Relaxed surfaces of Al2C3N6 (R-3c)

Miller indices refer to the conventional cell with roughly a = 5.5 Å, c = 27.7 Å. A slab's termination, or an adsorbate's site, needn't be the most stable one. Unless it was free, the lattice is the bulk crystal's, which may come from another functional.

A (01-12) slab (12 Al, 18 C and 36 N atoms), relaxed in r2SCAN+rVV10:
66
Lattice="5.3995 0 0 0 9.6711 0 0 0 26.5043" pbc="T T F"
N 2.189 1.048 7.134
N 0.511 5.883 7.134
C 1.883 2.151 7.491
C 0.816 6.986 7.491
N 1.638 3.295 7.931
N 1.062 8.131 7.931
Al 0.11 4.408 8.251
Al 2.59 9.243 8.251
N 4.372 0.52 8.74
N 3.727 5.355 8.74
C 4.422 1.73 8.771
N 4.363 2.952 8.816
C 3.677 6.565 8.771
N 3.736 7.787 8.816
Al 2.713 3.876 9.545
Al 5.387 8.712 9.545
N 1.626 0.095 9.842
N 1.073 4.93 9.842
C 1.835 1.209 10.285
C 0.864 6.045 10.285
N 2.099 2.323 10.687
N 0.601 7.159 10.687
N 3.378 4.352 11.387
N 4.721 9.187 11.387
C 4.521 0.621 11.857
C 3.579 5.456 11.857
N 4.353 1.711 12.379
N 3.747 6.547 12.379
Al 2.71 2.805 12.512
Al 5.389 7.641 12.512
N 1.041 3.783 13.112
N 1.658 8.618 13.112
C 1.693 0.157 13.252
C 1.006 4.992 13.252
N 1.658 1.367 13.392
N 1.041 6.202 13.392
Al 5.389 2.344 13.993
Al 2.71 7.18 13.993
N 3.747 3.438 14.126
N 4.353 8.274 14.126
C 3.579 4.529 14.647
C 4.521 9.364 14.647
N 4.721 0.797 15.117
N 3.378 5.633 15.117
N 0.601 2.826 15.817
N 2.099 7.661 15.817
C 0.864 3.94 16.219
C 1.835 8.775 16.219
N 1.626 0.219 16.663
N 1.073 5.055 16.663
Al 5.387 1.273 16.959
Al 2.713 6.109 16.959
N 3.736 2.198 17.688
C 3.677 3.42 17.734
N 4.363 7.033 17.688
C 4.422 8.255 17.734
N 3.727 4.63 17.765
N 4.372 9.465 17.765
Al 2.59 0.742 18.253
Al 0.11 5.577 18.253
N 1.062 1.854 18.573
N 1.638 6.69 18.573
C 0.816 2.999 19.014
C 1.883 7.834 19.014
N 0.511 4.101 19.37
N 2.189 8.937 19.37

A (10-11) slab (12 Al, 18 C and 36 N atoms), relaxed in r2SCAN+rVV10:
66
Lattice="5.3995 0 0 -2.6997 9.2867 0 0 0 27.37" pbc="T T F"
N 1.472 4.269 6.795
C 0.994 5.388 6.979
N 0.51 6.488 7.125
N 3.706 1.899 7.171
C 4 0.852 7.691
Al 2.598 3.262 7.728
N 1.521 9.035 8.221
Al 0.05 7.734 8.393
C 3.552 5.669 8.819
N -1.709 6.873 8.77
N 3.402 4.464 8.951
N -1.116 9.243 9.182
C 1.757 1.161 9.286
N 1.927 2.367 9.335
Al 2.642 8.302 9.716
N 1.028 7.142 9.92
C 1.014 5.985 10.302
Al 2.687 3.681 10.688
N 1.036 4.833 10.682
N 4.798 0.292 11.124
C 4.545 1.481 11.054
N 4.329 2.679 11.054
N -2.054 7.435 11.569
N 3.74 5.036 11.747
C 3.559 6.245 11.689
N 1.65 2.878 12.14
Al -0.019 4.024 12.158
C 1.689 1.732 12.552
Al 2.703 8.723 12.899
N 1.667 0.587 12.964
C 0.857 6.523 13.394
N 1.05 7.725 13.359
N 0.632 5.33 13.49
N -0.632 3.172 13.88
N 4.349 0.776 14.011
C 4.543 1.979 13.976
N -1.667 7.915 14.406
Al -0.003 9.066 14.471
C -1.689 6.77 14.818
Al 0.019 4.478 15.212
N 3.75 5.624 15.23
N 1.66 3.466 15.623
C 1.841 2.257 15.681
N 2.054 1.067 15.801
N 0.601 8.21 16.246
N 1.07 5.823 16.316
C 0.854 7.021 16.316
N -1.036 3.669 16.688
Al 2.713 4.82 16.682
C 4.386 2.517 17.068
N 4.371 1.36 17.45
Al 2.757 0.2 17.654
N 3.472 6.134 18.035
C -1.757 7.341 18.084
N -1.584 8.545 18.188
N 1.997 4.038 18.419
N 1.709 1.628 18.6
C 1.848 2.833 18.551
Al -0.05 0.768 18.977
N 1.178 8.753 19.149
Al 2.801 5.24 19.642
C 1.4 7.65 19.679
N -0.51 2.013 20.245
N 1.694 6.603 20.199
C 4.405 3.114 20.391
N 3.927 4.233 20.575

A (11-20) slab (16 Al, 24 C and 48 N atoms), relaxed in r2SCAN+rVV10:
88
Lattice="9.3521 0 0 3.1174 9.1549 0 0 0 24.107" pbc="T T F"
N 6.658 0.934 6.965
N 2.806 1.105 6.965
C 3.117 2.289 6.966
N 3.429 3.472 6.965
N 8.929 3.644 6.965
C 6.397 2.077 7.207
C 9.189 2.5 7.207
N 9.368 1.303 7.515
N 6.219 3.275 7.515
Al 1.561 0.305 8.017
Al 4.674 4.273 8.017
Al 7.917 0.128 8.099
Al 7.67 4.449 8.099
N 6.149 5.673 8.184
N 3.203 8.059 8.184
C 3.272 6.882 8.576
C 6.08 6.85 8.576
N 3.395 5.734 8.934
C 9.352 6.866 8.934
N 5.957 7.999 8.934
N 8.968 5.707 8.995
N 9.737 8.026 8.995
N 1.82 1.1 9.762
N 7.596 1.089 9.792
C 7.793 2.289 9.822
N 4.415 3.477 9.762
N 7.991 3.489 9.792
C 1.656 2.301 9.909
C 4.579 2.276 9.909
N 4.696 1.078 10.074
N 1.539 3.5 10.074
Al 6.239 0.004 10.691
Al 3.117 4.648 10.678
Al 9.347 4.573 10.691
Al 6.235 9.085 10.678
N 10.913 5.701 11.253
N 7.791 8.031 11.253
C 7.864 6.84 11.511
C 10.84 6.892 11.511
N 4.445 5.669 11.698
N 8 5.654 11.734
C 4.676 6.866 11.66
N 4.907 8.064 11.698
N 10.705 8.078 11.734
N 2.887 1.091 12.409
N 6.441 1.076 12.373
C 3.117 2.289 12.447
N 3.348 3.486 12.409
N 9.146 3.501 12.373
C 6.306 2.263 12.596
C 9.281 2.315 12.596
N 9.355 1.124 12.854
N 6.232 3.454 12.854
Al 1.558 0.07 13.429
Al 4.677 4.507 13.429
Al 7.798 4.581 13.416
Al 10.906 9.151 13.416
N 6.255 5.655 14.033
N 3.097 8.077 14.033
C 3.214 6.879 14.198
C 6.138 6.854 14.198
N 3.379 5.678 14.345
N 9.155 5.666 14.315
C 9.352 6.866 14.285
N 5.973 8.055 14.345
N 9.549 8.066 14.315
N 7.409 1.129 15.112
N 8.178 3.448 15.112
N 1.837 1.156 15.173
C 7.793 2.289 15.173
N 4.398 3.421 15.173
C 1.713 2.305 15.531
C 4.522 2.273 15.531
N 4.591 1.095 15.923
N 1.644 3.482 15.923
Al 9.476 4.706 16.008
Al 9.228 9.027 16.008
Al 3.12 4.882 16.09
Al 6.232 8.85 16.09
N 10.926 5.88 16.592
N 7.778 7.852 16.592
C 7.956 6.655 16.9
C 10.748 7.077 16.9
N 8.217 5.511 17.142
N 4.364 5.683 17.142
C 4.676 6.866 17.141
N 4.988 8.05 17.142
N 10.487 8.221 17.142

A (10-10) slab (28 Al, 42 C and 84 N atoms), relaxed in r2SCAN+rVV10:
154
Lattice="5.3995 0 0 0 27.4648 0 0 0 23.7592" pbc="T T F"
N 3.708 1.069 6.445
N 1.692 14.801 6.445
C 4.184 2.144 6.815
N 3.86 12.558 6.764
C 1.216 15.877 6.815
N 1.539 26.29 6.764
C 3.952 11.391 7.003
C 1.448 25.123 7.003
N 4.659 3.202 7.131
N 0.74 16.934 7.131
C 0.787 6.947 7.296
N 0.974 8.202 7.277
N 4.02 10.169 7.26
C 4.613 20.679 7.296
N 4.425 21.934 7.277
N 1.379 23.901 7.26
N 0.535 5.797 7.382
N 4.864 19.529 7.382
Al 2.655 0.106 7.483
Al 2.744 13.838 7.483
Al 2.499 9.148 7.659
Al 2.901 22.881 7.659
Al 5.187 4.361 8.416
N 1.372 10.441 8.442
Al 0.212 18.093 8.416
N 4.028 24.173 8.442
N 3.653 7.988 8.5
N 1.747 21.72 8.5
Al 5.226 9.207 8.644
Al 0.173 22.939 8.644
C 3.627 6.78 8.706
C 1.629 11.608 8.69
C 1.773 20.512 8.706
C 3.771 25.341 8.69
N 1.991 1.145 8.902
C 1.736 2.345 8.91
N 3.647 5.596 8.914
N 1.919 12.767 8.886
N 3.408 14.877 8.902
C 3.664 16.077 8.91
N 1.753 19.328 8.914
N 3.48 26.499 8.886
N 1.512 3.535 8.995
N 3.888 17.268 8.995
N 4.257 3.471 10.008
N 1.143 17.203 10.008
C 0.888 6.993 10.224
N 0.561 8.192 10.159
N 4.571 10.294 10.187
C 4.511 20.725 10.224
N 4.838 21.925 10.159
N 0.828 24.027 10.187
Al 2.622 4.622 10.327
N 1.145 5.83 10.287
Al 2.777 18.355 10.327
N 4.254 19.563 10.287
C 4.367 2.318 10.369
C 4.409 11.483 10.389
C 1.033 16.05 10.369
C 0.991 25.216 10.389
Al 2.756 0.041 10.505
Al 2.643 13.774 10.505
N 4.398 1.142 10.706
N 4.265 12.668 10.656
N 1.002 14.874 10.706
N 1.135 26.4 10.656
N 1.576 12.652 11.737
N 3.823 26.384 11.737
N 1.698 1.118 11.791
Al 5.335 9.103 11.753
N 3.701 14.851 11.791
Al 0.065 22.835 11.753
C 1.817 2.333 11.862
N 1.977 3.534 11.892
N 3.422 5.621 11.867
C 3.582 6.822 11.897
C 1.603 11.444 11.88
C 3.582 16.066 11.862
N 3.422 17.266 11.892
N 1.977 19.354 11.867
C 1.817 20.554 11.897
C 3.797 25.176 11.88
Al 0.065 0.052 12.007
N 3.701 8.037 11.968
N 1.576 10.236 12.022
Al 5.335 13.785 12.007
N 1.698 21.769 11.968
N 3.823 23.968 12.022
N 1.002 8.013 13.053
N 4.265 10.22 13.103
N 4.398 21.746 13.053
N 1.135 23.952 13.103
Al 2.643 9.113 13.254
Al 2.756 22.846 13.254
Al 2.777 4.533 13.433
C 1.033 6.837 13.39
C 4.409 11.404 13.37
Al 2.622 18.265 13.433
C 4.367 20.57 13.39
C 0.991 25.136 13.37
C 4.511 2.162 13.535
N 4.254 3.325 13.472
C 0.888 15.894 13.535
N 1.145 17.057 13.472
N 4.838 0.963 13.6
N 4.571 12.593 13.572
N 0.561 14.695 13.6
N 0.828 26.325 13.572
N 1.143 5.684 13.752
N 4.257 19.416 13.752
N 1.753 3.559 14.846
N 3.888 5.62 14.764
C 3.664 6.81 14.849
N 3.647 17.292 14.846
N 1.512 19.352 14.764
C 1.736 20.542 14.849
N 3.408 8.01 14.857
N 1.919 10.12 14.873
N 1.991 21.743 14.857
N 3.48 23.853 14.873
C 1.773 2.375 15.053
C 1.629 11.279 15.069
Al 5.226 13.681 15.115
C 3.627 16.108 15.053
C 3.771 25.011 15.069
Al 0.173 27.413 15.115
N 1.747 1.167 15.26
Al 0.212 4.794 15.343
N 1.372 12.446 15.318
N 3.653 14.899 15.26
Al 5.187 18.527 15.343
N 4.028 26.179 15.318
Al 2.901 0.007 16.101
Al 2.499 13.739 16.101
Al 2.744 9.049 16.277
Al 2.655 22.781 16.277
N 4.864 3.358 16.377
N 0.535 17.09 16.377
N 4.425 0.953 16.482
C 4.613 2.208 16.463
N 4.02 12.719 16.499
N 0.974 14.685 16.482
C 0.787 15.941 16.463
N 1.379 26.451 16.499
N 0.74 5.953 16.629
N 4.659 19.685 16.629
C 3.952 11.497 16.756
C 1.448 25.229 16.756
C 1.216 7.011 16.945
C 4.184 20.743 16.945
N 3.86 10.33 16.995
N 1.539 24.062 16.995
N 1.692 8.086 17.314
N 3.708 21.818 17.314
